Relaxed structures from a DFT study of the (-311) twin boundary in monoclinic HfO2

They can include metastable forms and reference structures, such as a clean host or a free molecule. Learned potentials proposed many of the starting structures, and made any amorphous part.

One form of the boundary (76 Hf and 152 O atoms), relaxed in r2SCAN:
228
Lattice="7.4085 0 0 3.343 11.6681 0 0.7865 3.8023 30.6586" pbc="T T T"
O 6.207 4.867 0.173
O 6.175 0.126 0.351
Hf 2.492 7.317 0.537
O 2.604 5.179 0.584
Hf 6.493 7.048 0.677
O 3.318 9.287 0.741
Hf 0.474 1.285 0.922
O 6.983 10.713 0.868
Hf 4.464 1.019 1.042
O 4.375 3.142 0.976
O 8.21 8.203 1.279
O 8.182 3.457 1.426
O 2.419 1.521 1.738
O 5.744 8.477 1.97
Hf 6.146 3.985 2.147
O 6.208 1.843 2.206
Hf 2.734 3.693 2.271
O 6.967 5.952 2.332
O 3.235 7.394 2.453
Hf 7.451 9.612 2.54
O 3.948 11.445 2.587
Hf 4.019 9.345 2.672
O 4.45 4.862 2.812
O 7.703 11.774 3.019
O 9.404 9.869 3.387
O 2.004 5.169 3.486
Hf 2.336 0.616 3.731
Hf 9.62 12.053 3.849
O 3.175 2.557 3.903
O 5.79 10.122 3.948
O 6.926 4.055 4.071
Hf 3.717 6.282 4.099
Hf 7.709 6.017 4.248
O 7.62 8.223 4.224
O 0.597 1.451 4.394
O 3.85 8.529 4.698
O 5.699 6.627 4.813
O 5.568 1.837 5.148
Hf 9.274 8.897 5.405
O 2.099 6.77 5.466
Hf 5.86 8.593 5.528
O 4.042 4.815 5.591
O 9.52 10.987 5.615
Hf 7.408 2.894 5.702
O 6.288 12.302 5.666
Hf 3.846 2.724 5.872
O 1.872 3.514 6.103
O 7.444 5.39 6.257
O 7.586 8.453 6.697
Hf 5.485 5.515 6.891
O 4.825 7.419 7.012
O 0.52 1.164 7.061
Hf 2.055 5.376 7.121
O 5.964 3.385 7.166
O 5.552 9.825 7.265
O 9.809 9.346 7.413
Hf 5.629 11.887 7.545
Hf 9.775 11.466 7.582
O 3.481 1.907 7.701
O 3.648 4.435 7.978
O 7.831 11.106 8.274
O 8.413 4.357 8.505
Hf 3.95 8.617 8.521
O 2.841 6.805 8.631
Hf 7.31 9.043 8.687
O 3.883 10.879 8.814
O 6.012 5.451 8.874
O 6.234 1.28 9.179
Hf 2.705 3.104 9.186
Hf 6.555 3.445 9.156
O 5.696 8.112 9.461
O 5.779 12.534 9.608
O 8.085 7.519 9.808
O 0.829 2.678 10.124
Hf 7.829 12.118 10.239
O 4.404 2.676 10.29
O 3.173 8.648 10.462
O 7.103 10.136 10.456
Hf 3.824 12.286 10.485
Hf 6.423 6.493 10.599
Hf 2.411 6.703 10.653
O 2.621 4.589 10.776
O 6.335 4.276 11.115
O 9.506 11.224 11.059
O 4.529 6.204 11.449
O 4.585 10.821 11.654
O 8.129 5.94 11.834
Hf 8.291 3.748 11.98
Hf 4.321 4.028 11.977
O 7.511 1.736 12.188
Hf 2.866 9.714 12.22
O 7.075 12.047 12.152
O 6.376 7.916 12.291
Hf 6.322 10.043 12.343
O 2.611 2.903 12.626
O 2.572 7.581 12.688
O 8.343 9.507 13.098
O 5.06 2.58 13.239
Hf 4.625 7.07 13.454
O 4.512 9.183 13.534
Hf 8.043 7.351 13.579
O 3.864 5.11 13.67
O 7.538 3.697 13.836
Hf 6.686 13.103 13.846
O 10.17 11.215 13.937
Hf 10.065 13.357 14.029
O 6.341 6.222 14.19
O 6.386 10.912 14.324
O 4.736 12.854 14.686
O 8.818 5.915 14.805
Hf 8.435 10.399 15.078
O 8.312 12.54 15.137
Hf 4.44 10.663 15.165
O 7.646 8.432 15.283
O 3.892 7.038 15.376
O 3.226 2.93 15.522
Hf 7.098 4.807 15.494
Hf 3.103 5.071 15.581
O 2.72 9.555 15.854
O 6.802 2.616 15.973
O 5.152 4.558 16.335
O 5.197 9.248 16.469
Hf 1.473 2.113 16.629
O 1.368 4.256 16.721
Hf 4.852 2.367 16.813
O 4 11.773 16.823
O 7.674 10.361 16.988
O 7.026 6.287 17.124
Hf 3.495 8.119 17.08
Hf 6.913 8.401 17.205
O 6.478 12.89 17.419
O 3.195 5.963 17.561
O 8.966 7.889 17.971
O 8.927 12.568 18.032
Hf 5.216 5.428 18.315
Hf 8.672 5.756 18.439
O 5.162 7.554 18.368
O 4.463 3.423 18.506
O 4.027 13.734 18.47
Hf 7.216 11.442 18.682
Hf 3.247 11.723 18.679
O 3.409 9.531 18.824
O 6.953 4.649 19.005
O 7.009 9.266 19.21
O 5.203 11.194 19.544
O 2.032 4.246 19.599
O 8.917 10.881 19.883
Hf 9.127 8.768 20.006
Hf 5.115 8.977 20.06
Hf 7.714 3.185 20.173
O 4.435 5.335 20.202
O 8.365 6.823 20.196
Hf 3.709 3.353 20.42
O 7.134 12.794 20.368
O 10.709 12.792 20.534
O 3.453 7.952 20.851
O 5.759 2.936 21.05
O 5.842 7.359 21.198
Hf 4.983 12.026 21.503
Hf 8.833 12.367 21.472
O 5.303 14.191 21.479
O 7.655 4.591 21.845
O 5.526 10.019 21.784
Hf 4.228 6.427 21.972
O 8.697 8.665 22.028
Hf 7.588 6.853 22.137
O 3.125 11.114 22.154
O 3.707 4.364 22.385
O 7.89 11.036 22.681
O 8.057 13.564 22.958
Hf 5.909 3.583 23.114
Hf 1.763 4.005 23.076
O 1.729 6.124 23.245
O 5.986 5.645 23.394
Hf 9.483 10.095 23.538
O 5.574 12.086 23.493
O 6.713 8.052 23.647
O 11.018 14.307 23.597
Hf 6.053 9.956 23.768
O 3.952 7.018 23.961
O 4.094 10.08 24.402
O 9.666 11.956 24.556
Hf 7.692 12.747 24.787
O 5.25 3.169 24.992
O 2.018 4.484 25.044
Hf 4.13 12.576 24.957
Hf 5.678 6.877 25.13
O 7.496 10.655 25.067
O 9.439 8.701 25.193
Hf 2.264 6.574 25.253
O 5.97 13.634 25.511
O 5.839 8.844 25.846
O 7.688 6.941 25.96
O 10.941 14.019 26.265
O 3.918 7.248 26.434
Hf 3.829 9.453 26.411
Hf 7.821 9.189 26.56
O 4.612 11.416 26.587
O 5.748 5.348 26.711
Hf 1.918 3.418 26.809
O 8.363 12.914 26.756
Hf 9.202 14.855 26.927
O 9.534 10.301 27.172
O 2.134 5.602 27.271
O 3.835 3.696 27.64
O 7.088 10.608 27.846
Hf 7.519 6.126 27.986
O 7.59 4.026 28.072
Hf 4.087 5.858 28.118
O 8.303 8.077 28.206
O 4.571 9.518 28.327
Hf 8.804 11.778 28.388
Hf 5.392 11.485 28.512
O 5.33 13.627 28.453
O 5.794 6.993 28.688
O 9.119 13.949 28.921
O 3.356 12.013 29.232
O 3.328 7.267 29.379
Hf 7.073 14.452 29.616
O 7.162 12.329 29.683
Hf 11.064 14.185 29.736
O 4.555 4.758 29.79
O 8.22 6.183 29.917
Hf 5.045 8.423 29.982
Hf 9.046 8.154 30.122
O 8.934 10.292 30.074
O 5.363 15.344 30.307
O 5.331 10.603 30.486
